Relaxed crystal structures

Th3W4N12 (Im-3), relaxed in r2SCAN:
{"group": "Im-3", "cell": {"a": 7.903}, "sites": [["Th", "6b", 0, 0.5, 0.5], ["W", "8c", 0.25, 0.25, 0.25], ["N", "24g", 0, 0.2869, 0.2267]]}

Th3W4N12 (R3), relaxed in r2SCAN:
{"group": "R3", "cell": {"a": 11.231, "c": 6.911}, "sites": [["Th", "9b", 0.5012, -0.0034, 0.015], ["W", "3a", 0, 0, 0.5227], ["W", "9b", 0.4977, 0.0035, 0.5238], ["N", "9b", 0.1676, 0.0549, 0.3258], ["N", "9b", 0.8284, 0.9481, 0.6393], ["N", "9b", 0.0198, 0.7551, 0.0251], ["N", "9b", 0.9799, 0.2524, 0.9471]]}

BaTa3W3N9 (P31m), relaxed in r2SCAN:
{"group": "P31m", "cell": {"a": 5.105, "c": 9.576}, "sites": [["Ba", "1a", 0, 0, 0.5], ["W", "3c", 0.6658, 0, 0.1581], ["Ta", "3c", 0.6601, 0, 0.8521], ["N", "3c", 0.3345, 0, 0.0146], ["N", "3c", 0.3321, 0, 0.2793], ["N", "3c", 0.3279, 0, 0.7372]]}

BaW6N9 (P-62m), relaxed in r2SCAN:
{"group": "P-62m", "cell": {"a": 4.991, "c": 9.596}, "sites": [["Ba", "1a", 0, 0, 0], ["W", "6i", 0.3338, 0, 0.3506], ["N", "3g", 0.667, 0, 0.5], ["N", "6i", 0.6668, 0, 0.227]]}

SrW4Re2N9 (Amm2), relaxed in r2SCAN:
{"group": "Amm2", "cell": {"a": 9.239, "b": 8.597, "c": 4.955}, "sites": [["Sr", "2a", 0, 0, 0], ["Re", "4c", 0.35, 0, 0.3315], ["W", "8f", 0.343, 0.1671, 0.8299], ["N", "2b", 0.5, 0, 0.6708], ["N", "4e", 0.5, 0.331, 0.6602], ["N", "4c", 0.2161, 0, 0.6634], ["N", "8f", 0.2162, 0.3341, 0.6648]]}

Na2W6N9 (P-62m), relaxed in r2SCAN:
{"group": "P-62m", "cell": {"a": 4.997, "c": 8.839}, "sites": [["Na", "2c", "1/3", "2/3", 0], ["W", "6i", 0.3323, 0, 0.338], ["N", "3g", 0.6659, 0, 0.5], ["N", "6i", 0.6651, 0, 0.2037]]}

Na2W6N9 (P-62m), relaxed in r2SCAN:
{"group": "P-62m", "cell": {"a": 4.991, "c": 8.962}, "sites": [["Na", "2c", "1/3", "2/3", 0], ["W", "2e", 0, 0, 0.338], ["W", "4h", "1/3", "2/3", 0.3415], ["N", "3g", 0.6686, 0, 0.5], ["N", "6i", 0.6648, 0, 0.2072]]}

TiSi2N4 (P21/m), relaxed in r2SCAN:
{"group": "P2_1/m", "cell": {"a": 8.083, "b": 2.986, "c": 7.788, "beta": 121.14}, "sites": [["Ti", "2e", 0.1699, 0.25, 0.7557], ["Si", "2e", 0.2402, 0.25, 0.4043], ["Si", "2e", 0.5963, 0.25, 0.8194], ["N", "2e", 0.3347, 0.25, 0.043], ["N", "2e", 0.9946, 0.25, 0.3198], ["N", "2e", 0.7041, 0.25, 0.6749], ["N", "2e", 0.3481, 0.25, 0.6614]]}

Th3W4N12 (Amm2), relaxed in r2SCAN:
{"group": "Amm2", "cell": {"a": 16.082, "b": 5.593, "c": 5.636}, "sites": [["Th", "4c", 0.2355, 0, 0.02], ["Th", "2b", 0.5, 0, 0.0242], ["W", "4c", 0.1142, 0, 0.5202], ["W", "4c", 0.3721, 0, 0.5023], ["N", "2a", 0, 0, 0.4998], ["N", "4c", 0.255, 0, 0.4596], ["N", "2b", 0.5, 0, 0.4468], ["N", "8f", 0.1403, 0.2532, 0.2352], ["N", "8f", 0.3801, 0.2377, 0.2033]]}

LaW4Mo2N9 (Amm2), relaxed in r2SCAN:
{"group": "Amm2", "cell": {"a": 9.026, "b": 8.659, "c": 4.96}, "sites": [["La", "2a", 0, 0, 0], ["Mo", "4c", 0.3456, 0, 0.3232], ["W", "8f", 0.3406, 0.1673, 0.8209], ["N", "2b", 0.5, 0, 0.6623], ["N", "4e", 0.5, 0.3306, 0.6505], ["N", "4c", 0.2075, 0, 0.6645], ["N", "8f", 0.2079, 0.3324, 0.6568]]}

LaW6N9 (P-62m), relaxed in r2SCAN:
{"group": "P-62m", "cell": {"a": 4.98, "c": 9.044}, "sites": [["La", "1a", 0, 0, 0], ["W", "6i", 0.3348, 0, 0.3421], ["N", "3g", 0.668, 0, 0.5], ["N", "6i", 0.6681, 0, 0.2077]]}

AcW4Mo2N9 (Amm2), relaxed in r2SCAN:
{"group": "Amm2", "cell": {"a": 9.226, "b": 8.662, "c": 4.964}, "sites": [["Ac", "2a", 0, 0, 0], ["Mo", "4c", 0.349, 0, 0.3233], ["W", "8f", 0.3442, 0.1672, 0.8211], ["N", "2b", 0.5, 0, 0.6622], ["N", "4e", 0.5, 0.3305, 0.651], ["N", "4c", 0.2138, 0, 0.6629], ["N", "8f", 0.2142, 0.3317, 0.6571]]}

AcW4Mo2N9 (Cmcm), relaxed in r2SCAN:
{"group": "Cmcm", "cell": {"a": 8.662, "b": 4.965, "c": 18.47}, "sites": [["Ac", "4a", 0, 0, 0], ["Mo", "8f", 0, 0.3235, 0.1746], ["W", "16h", 0.1672, 0.8214, 0.1722], ["N", "4c", 0, 0.6625, 0.25], ["N", "8g", 0.3304, 0.6513, 0.25], ["N", "8f", 0, 0.6628, 0.107], ["N", "16h", 0.3316, 0.6572, 0.1073]]}

AcW4Mo2N9 (Cm), relaxed in r2SCAN:
{"group": "Cm", "cell": {"a": 5.036, "b": 8.745, "c": 9.325, "beta": 99.9}, "sites": [["Ac", "2a", 0, 0, 0], ["N", "2a", 0.7272, 0, 0.2068], ["N", "4b", 0.7275, 0.3331, 0.2107], ["W", "2a", 0.4397, 0, 0.3412], ["W", "4b", 0.4335, 0.3341, 0.342], ["N", "2a", 0.8138, 0, 0.4851], ["N", "4b", 0.8194, 0.3364, 0.4906], ["W", "2a", 0.509, 0, 0.6592], ["Mo", "4b", 0.548, 0.3098, 0.6514], ["N", "2a", 0.2392, 0, 0.7731], ["N", "4b", 0.248, 0.3405, 0.7822]]}
